Relaxed structures: Fm-3m CaSe(100) on P-4m2 AlInAs2(001) [zincblende (100)]

2 cells of CaSe(100) on 2 of AlInAs2(001), with [010] along [110]; the film is strained by −1.1% and −1.1% in the plane and +0.6% along its normal. The learned potential PET-MAD placed the film on the substrate, for up to three pairs of terminations. DFT then relaxed up to 6 Å on each side of the interface, with the rest of the substrate held and the rest of the film rigid, and the same atoms of each slab alone.

The interface (8 Al, 16 As, 14 Ca, 8 In and 14 Se atoms), relaxed in r2SCAN+rVV10:
60
Lattice="4.1398 4.1398 0 -4.1398 4.1398 0 0 0 56" pbc="T T F"
In -0.003 0.006 7.2
As 0 2.473 7.4
As 0.002 5.818 7.4
Al -2.069 6.206 8.827
Al 2.068 6.207 8.829
As -2.086 4.137 10.202
As 2.087 4.136 10.201
In 0 0 11.799
In 0 4.14 11.799
As 0 2.07 13.4
As 0 6.21 13.4
Al -2.07 2.07 14.748
Al 2.07 2.07 14.748
As -2.07 4.14 16.096
As 2.07 4.14 16.096
In 0 0 17.697
In 0 4.14 17.697
As 0 2.07 19.298
As 0 6.21 19.298
Al -2.07 2.07 20.646
Al 2.07 2.07 20.646
As -2.07 4.14 21.994
As 2.07 4.14 21.994
In 0 0 23.595
In 0 4.14 23.595
As -0.001 2.085 25.188
As -0.001 6.196 25.188
Al -2.072 2.072 26.547
Al 2.069 2.072 26.547
As -2.437 4.142 27.931
As 2.434 4.142 27.931
In -0.001 4.14 28.572
Se -0.001 2.217 30.924
Se -0.001 6.078 30.924
Ca -2.227 4.148 30.984
Ca 2.225 4.148 30.984
Ca 0 2.127 33.911
Se -2.115 4.15 33.923
Se 2.115 4.15 33.923
Ca 0 6.173 33.91
Se 0 2.08 36.879
Ca -2.07 4.15 36.879
Ca 2.07 4.15 36.879
Se 0 6.22 36.879
Ca 0 2.08 39.858
Se -2.07 4.15 39.858
Se 2.07 4.15 39.858
Ca 0 6.22 39.858
Se 0 2.08 42.836
Ca -2.07 4.15 42.836
Ca 2.07 4.15 42.836
Se 0 6.22 42.836
Ca 0.003 2.082 45.823
Se -2.071 4.151 45.784
Se 2.069 4.151 45.784
Ca 0.003 6.222 45.823
Ca -2.069 4.15 48.691
Ca 2.07 4.15 48.691
Se 0.001 2.08 48.808
Se 0.001 6.22 48.808

The strained slab of Fm-3m CaSe(100) alone (14 Ca and 14 Se atoms), relaxed in r2SCAN+rVV10:
28
Lattice="4.1398 4.1398 0 -4.1398 4.1398 0 0 0 32" pbc="T T F"
Se -0.001 2.083 7.055
Se -0.002 6.222 7.053
Ca -2.073 4.152 7.168
Ca 2.068 4.153 7.167
Ca -0.004 2.084 10.031
Ca -0.003 6.222 10.03
Se -2.073 4.154 10.072
Se 2.068 4.154 10.071
Se 0.001 2.085 13.019
Ca -2.069 4.155 13.019
Ca 2.071 4.155 13.019
Se 0.001 6.224 13.019
Ca 0.001 2.085 15.997
Se -2.069 4.155 15.997
Se 2.071 4.155 15.997
Ca 0.001 6.224 15.997
Se 0.001 2.085 18.975
Ca -2.069 4.155 18.975
Ca 2.071 4.155 18.975
Se 0.001 6.224 18.975
Se -2.069 4.155 21.924
Se 2.071 4.155 21.924
Ca 0.004 2.086 21.962
Ca 0.004 6.226 21.962
Ca -2.068 4.154 24.831
Ca 2.072 4.154 24.831
Se 0.002 2.084 24.947
Se 0.002 6.224 24.947
